Relaxed structures: Pm-3m FeRh(110) on Pm-3m BaNbO3(110)

2 cells of FeRh(110) on 1 of BaNbO3(110), with [1-10] along [001]; the film is strained by −3.2% and −3.2% in the plane and +3.5% along its normal. The learned potential PET-MAD placed the film on the substrate, for up to three pairs of terminations. DFT then relaxed up to 6 Å on each side of the interface, with the rest of the substrate held and the rest of the film rigid, and the same atoms of each slab alone.

The strained slab of Pm-3m FeRh(110) alone (12 Fe and 12 Rh atoms), relaxed in r2SCAN+rVV10:
24
Lattice="4.0871 0 0 0 5.78 0 0 0 24" pbc="T T F"
Fe 2.044 1.424 6.519
Fe 2.044 4.314 6.519
Rh 0.001 2.869 6.746
Rh 0.001 5.759 6.746
Fe 0.001 1.424 8.771
Rh 2.044 2.869 8.775
Fe 0.001 4.314 8.771
Rh 2.044 5.759 8.775
Fe 2.044 1.424 10.935
Rh 0.001 2.869 10.94
Fe 2.044 4.314 10.935
Rh 0.001 5.759 10.94
Fe 0 1.424 13.092
Rh 2.044 2.869 13.092
Fe 0 4.314 13.092
Rh 2.044 5.759 13.092
Fe 2.044 1.424 15.275
Rh 0 2.869 15.275
Fe 2.044 4.314 15.275
Rh 0 5.759 15.275
Fe 0 1.424 17.459
Rh 2.044 2.869 17.459
Fe 0 4.314 17.459
Rh 2.044 5.759 17.459
